Relaxed point defects in MgZrHfN4Li2 (P2/c)

Each is one defect in a periodic cell, named by the atoms that it adds and removes. Nearby atoms may have rearranged, and its site needn't be the most stable one. Unless it was free, the lattice is the bulk crystal's, which may come from another functional.

One N vacancy (Hf8Li16Mg8N31Zr8), relaxed in r2SCAN:
71
Lattice="0.9713 6.4549 -5.5049 1.9427 0 -11.0098 -8.7791 12.9098 -11.01" pbc="T T T"
N -5.437 13.744 -22.229
N -5.426 16.919 -22.245
Hf -4.328 15.334 -21.184
Zr -4.425 12.122 -21.106
N -3.374 13.734 -19.992
Li -1.244 10.476 -19.611
N -5.926 12.097 -19.481
Li -2.649 12.085 -18.934
N -0.556 8.886 -18.554
Hf -4.901 10.483 -18.394
Zr -4.84 13.659 -18.311
N -3.848 8.887 -17.216
N -3.837 12.106 -17.243
Li -1.728 8.88 -16.862
Li -1.73 12.109 -16.867
N -6.406 13.729 -16.751
N -6.393 16.935 -16.767
Li -3.133 7.243 -16.177
Li -3.135 10.507 -16.171
N -1.054 7.271 -15.794
N -1.046 10.48 -15.806
Zr -5.397 12.083 -15.601
Hf -5.376 15.334 -15.624
Zr -0.013 5.644 -14.666
Hf 0.001 8.877 -14.664
N -4.354 10.472 -14.474
N -4.334 13.728 -14.479
Li -2.223 7.28 -14.107
Li -2.219 10.472 -14.111
N -6.896 12.082 -13.974
N -6.891 15.344 -14.002
N 1.023 4.024 -13.528
N 1.042 7.276 -13.546
Li -3.663 8.879 -13.415
Li -3.621 12.114 -13.429
N -1.528 8.886 -13.052
N -1.538 5.638 -13.04
Zr -5.878 13.727 -12.891
Hf -5.804 10.551 -12.802
Mg 2.173 2.428 -12.371
Mg 2.176 5.655 -12.398
Hf -0.495 4.033 -11.916
Zr -0.496 7.263 -11.914
N -4.833 8.887 -11.728
N -4.806 12.077 -11.738
Li -2.706 8.88 -11.37
Li -2.702 12.087 -11.363
N 0.545 2.432 -10.771
N 0.552 5.639 -10.792
Li -4.115 7.268 -10.633
Li -4.117 10.484 -10.626
N -2.024 7.274 -10.289
N -2.016 10.477 -10.3
Mg 1.668 0.765 -9.672
Mg 1.67 4.068 -9.667
Zr -0.983 5.648 -9.161
Hf -0.976 8.877 -9.157
N -5.313 10.479 -8.961
Li -3.189 7.275 -8.597
N 0.06 4.02 -8.025
N 0.063 7.273 -8.04
Li -4.613 8.879 -7.907
N -2.509 5.635 -7.536
Mg 1.206 5.623 -6.894
Mg 1.172 2.429 -6.83
Hf -1.47 4.032 -6.409
Zr -1.463 7.262 -6.411
N -0.429 2.433 -5.27
N -0.419 5.633 -5.287
Mg 0.708 0.821 -4.135
Mg 0.708 4.023 -4.131
